Relaxed point defects in InAs (P42/mnm)

Each is one defect in a periodic cell, named by the atoms that it adds and removes. Nearby atoms may have rearranged, and its site needn't be the most stable one. Unless it was free, the lattice is the bulk crystal's, which may come from another functional.

As in place of one In atom (As25In23, charge +2), relaxed in r2SCAN:
48
Lattice="7.4541 7.4541 0 -7.4541 7.4541 0 0 0 12.9742" pbc="T T T"
As 2.431 2.433 0.004
In -2.357 2.473 0.005
As 2.441 9.811 0.008
In -2.307 9.852 0.007
As 1.362 5.971 2.017
In -1.414 6.159 2.115
In 1.426 8.722 2.133
As 1.256 13.561 2.119
In 1.302 1.342 2.215
As -1.346 1.436 2.173
In 6.023 6.236 2.19
As -1.248 8.82 2.176
In 2.385 4.958 4.318
As -2.423 5.132 4.305
As 5.046 5.109 4.325
As -4.996 9.755 4.339
As 2.424 9.764 4.32
In -2.323 9.891 4.334
In 2.328 12.454 4.271
In -2.361 2.466 4.362
As -1.283 1.395 6.492
As 1.281 6.053 6.476
In -1.402 6.197 6.474
In 6.104 6.181 6.477
In -6.067 8.698 6.494
In 1.377 8.728 6.495
As -1.286 8.856 6.491
As 1.322 13.482 6.476
In -2.359 2.465 8.627
In 2.388 4.959 8.623
As 5.046 5.105 8.63
As -4.995 9.757 8.643
As -2.414 5.132 8.651
As 2.428 9.765 8.663
In -2.322 9.887 8.657
In 2.338 12.456 8.673
In 1.306 1.344 10.775
As -1.342 1.436 10.811
In -1.399 6.159 10.837
In 6.033 6.237 10.754
As -1.244 8.823 10.809
As 1.265 13.563 10.832
As 1.376 5.973 10.938
In 1.429 8.729 10.856
As 2.419 4.951 12.961
As -2.468 5.127 12.961
As 4.938 5.116 12.96
In 2.316 12.477 12.962

As in place of one In atom (As25In23), loosely relaxed in r2SCAN:
48
Lattice="7.4541 7.4541 0 -7.4541 7.4541 0 0 0 12.9742" pbc="T T T"
In -2.227 2.563 0.004
As 2.525 9.783 0.009
As -4.989 9.892 0.012
In -2.255 10.233 0.005
As 1.285 5.922 2.014
In 6.095 6.186 2.043
In 1.361 8.724 2.086
As -1.31 8.894 2.114
As 1.312 13.51 2.144
As -1.265 1.431 2.164
In -1.394 6.205 2.17
In -6.066 8.733 2.178
In -2.329 2.461 4.323
In 2.371 4.92 4.286
As -2.448 5.137 4.327
As 5.043 5.165 4.271
As -4.957 9.712 4.345
As 2.446 9.715 4.292
In -2.275 9.948 4.328
In 2.332 12.416 4.305
As -1.287 1.398 6.488
As 1.317 6.021 6.482
In -1.364 6.184 6.475
In 6.051 6.171 6.475
In -6.066 8.672 6.499
In 1.41 8.705 6.496
As -1.257 8.864 6.493
As 1.275 13.442 6.487
As -2.445 5.137 8.627
As -4.962 9.72 8.648
In -2.32 2.461 8.66
In 2.371 4.928 8.68
As 5.043 5.167 8.685
As 2.454 9.705 8.694
In -2.276 9.953 8.66
In 2.338 12.405 8.657
As -1.263 1.429 10.819
In -1.385 6.208 10.778
In -6.063 8.737 10.82
As 1.325 13.514 10.817
In 6.107 6.183 10.903
In 1.37 8.718 10.908
As -1.298 8.899 10.867
As 1.291 5.924 10.956
As 1 4.429 12.972
As -2.463 5.209 12.961
As 4.759 5.368 12.958
In 2.342 12.444 12.967

As in place of one In atom (As25In23, charge -2), relaxed in r2SCAN:
48
Lattice="7.4541 7.4541 0 -7.4541 7.4541 0 0 0 12.9742" pbc="T T T"
As 2.88 9.538 0.011
In 6.006 6.236 1.981
In 1.469 8.663 2.025
As -1.146 1.505 2.102
As 1.137 5.972 2.143
As -1.205 9.07 2.111
As 1.227 13.28 2.118
In -1.482 6.41 2.203
In -5.976 8.493 2.223
In -2.256 2.53 4.259
In 2.281 4.937 4.263
As -2.541 5.218 4.314
As 4.959 5.281 4.276
As 2.519 9.641 4.284
As -4.895 9.696 4.316
In -2.227 10.056 4.325
In 2.251 12.314 4.333
As -1.216 1.528 6.483
As 1.244 5.937 6.485
In -1.432 6.238 6.478
In 5.989 6.3 6.479
In 1.492 8.615 6.489
In -5.992 8.68 6.49
As -1.183 8.935 6.483
As 1.208 13.438 6.485
As -2.542 5.216 8.644
In -2.226 10.05 8.644
In 2.251 12.298 8.628
In -2.254 2.526 8.712
In 2.28 4.936 8.707
As 4.959 5.272 8.681
As 2.523 9.624 8.697
As -4.895 9.694 8.665
As 1.12 5.954 10.833
In -1.496 6.416 10.755
In -5.98 8.486 10.756
As 1.232 13.275 10.841
As -1.156 1.495 10.872
As -1.187 9.074 10.853
In 6.014 6.226 10.963
In 1.487 8.644 10.972
In -1.036 3.192 12.971
As 1.464 4.391 12.972
As -2.54 5.405 12.967
As 4.57 5.375 12.96
As -4.913 9.428 12.97
In -2.356 10.22 12.967
In 2.338 12.123 12.968

As in place of one In atom (As25In23, charge -1, atomic moments summing to 0.5 μB), loosely relaxed in r2SCAN:
48
Lattice="7.4541 7.4541 0 -7.4541 7.4541 0 0 0 12.9742" pbc="T T T"
In -1.433 3.024 0
As -4.945 9.645 0.006
As 2.852 9.605 0.011
In 6.039 6.21 1.989
In 1.475 8.671 2.028
As -1.169 1.478 2.146
As 1.197 5.922 2.085
As -1.2 9.018 2.107
As 1.26 13.368 2.118
In -1.441 6.355 2.194
In -5.993 8.589 2.221
In -2.274 2.522 4.297
In 2.323 4.916 4.277
As -2.506 5.203 4.315
As 4.996 5.246 4.269
As -4.886 9.694 4.335
As 2.506 9.661 4.291
In -2.212 10.029 4.322
In 2.276 12.342 4.317
As -1.221 1.482 6.485
As 1.272 5.96 6.482
In -1.406 6.232 6.473
In 6.022 6.255 6.475
In 1.472 8.641 6.492
In -5.998 8.665 6.496
As -1.198 8.919 6.485
As 1.24 13.431 6.485
As -2.508 5.205 8.636
In 2.278 12.333 8.644
In -2.269 2.523 8.677
In 2.323 4.917 8.687
As 4.997 5.24 8.683
As -4.889 9.692 8.656
As 2.512 9.652 8.689
In -2.211 10.024 8.654
In -1.442 6.363 10.75
As -1.177 1.471 10.829
In -5.996 8.586 10.774
As 1.264 13.366 10.843
As 1.191 5.916 10.88
As -1.181 9.026 10.863
In 6.043 6.203 10.955
In 1.494 8.659 10.964
As 1.21 4.36 12.971
As -2.538 5.416 12.959
As 4.603 5.367 12.96
In -2.305 10.231 12.971
In 2.321 12.196 12.966

As in place of one In atom (As49In47, charge +1, atomic moments summing to 0.5 μB), relaxed in r2SCAN:
96
Lattice="-14.9082 0 0 0 -14.9082 0 -7.4541 -7.4541 12.9742" pbc="T T T"
As -12.478 -12.553 0.002
As -5.023 -12.606 0.003
In -9.788 -12.478 0.002
In -2.355 -12.475 0.001
As -12.482 -9.956 0.007
In -5.112 -9.937 -0.001
As -12.447 -5.113 0.004
As -5 -5.149 0.004
In -9.776 -4.991 0.002
In -2.325 -5.02 0.001
In -5.087 -2.474 0.001
In -12.53 -2.443 -0.001
As -13.561 -8.886 2.083
In -1.375 -8.746 2.136
In -13.505 -6.172 2.146
In -6.063 -13.659 2.171
In -13.557 -13.619 2.198
As -8.742 -13.516 2.163
As -1.309 -13.52 2.168
As -6.168 -8.872 2.151
In -8.842 -8.702 2.195
In -6.064 -6.196 2.164
As -1.262 -6.085 2.167
As -8.736 -6.043 2.168
As -13.59 -1.386 2.154
As -6.138 -1.42 2.168
In -8.808 -1.286 2.165
In -1.361 -1.284 2.157
In -12.538 -17.367 4.317
In -5.088 -17.379 4.343
As -17.321 -17.252 4.317
As -9.867 -17.239 4.328
As -12.462 -12.594 4.339
As -5.016 -12.597 4.333
In -17.255 -12.462 4.334
In -9.79 -12.466 4.325
In -12.53 -9.931 4.309
In -5.095 -9.926 4.316
As -17.317 -9.79 4.311
As -9.869 -9.794 4.335
As -12.465 -5.143 4.321
As -5.003 -5.145 4.323
In -17.239 -5.016 4.327
In -9.793 -5.001 4.333
As -13.592 -16.325 6.486
As -6.143 -16.319 6.513
In -16.264 -16.189 6.471
In -8.817 -16.187 6.492
In -13.52 -13.654 6.501
In -6.069 -13.647 6.498
As -16.191 -13.52 6.49
As -8.739 -13.519 6.486
As -13.597 -8.864 6.46
As -6.135 -8.87 6.485
In -16.271 -8.733 6.477
In -8.808 -8.736 6.496
In -13.524 -6.192 6.486
In -6.066 -6.198 6.479
As -16.194 -6.064 6.494
As -8.737 -6.065 6.489
As -17.322 -17.248 8.633
In -17.246 -12.455 8.643
In -9.783 -12.472 8.65
In -12.539 -9.929 8.633
As -17.321 -9.785 8.642
As -12.471 -5.142 8.649
As -5.007 -5.14 8.641
In -9.802 -5.008 8.642
In -12.551 -17.379 8.658
In -5.076 -17.385 8.667
As -9.865 -17.245 8.659
As -12.456 -12.602 8.658
As -5.01 -12.597 8.661
In -5.085 -9.912 8.657
As -9.864 -9.8 8.652
In -17.244 -5.011 8.651
In -21.014 -21.07 10.781
In -13.519 -21.114 10.812
As -16.197 -20.97 10.816
As -8.765 -20.976 10.81
As -13.626 -16.327 10.82
In -16.298 -16.153 10.772
In -8.826 -16.202 10.833
In -13.518 -13.651 10.82
In -20.957 -13.629 10.838
As -16.189 -13.495 10.811
As -8.714 -13.541 10.814
As -13.59 -8.875 10.8
As -21.043 -8.836 10.818
In -16.26 -8.74 10.804
In -8.815 -8.74 10.813
As -21.01 -16.345 10.896
As -9.893 -17.259 12.972
As -17.357 -17.238 12.97
As -17.313 -9.778 12.971
As -9.866 -9.799 12.973
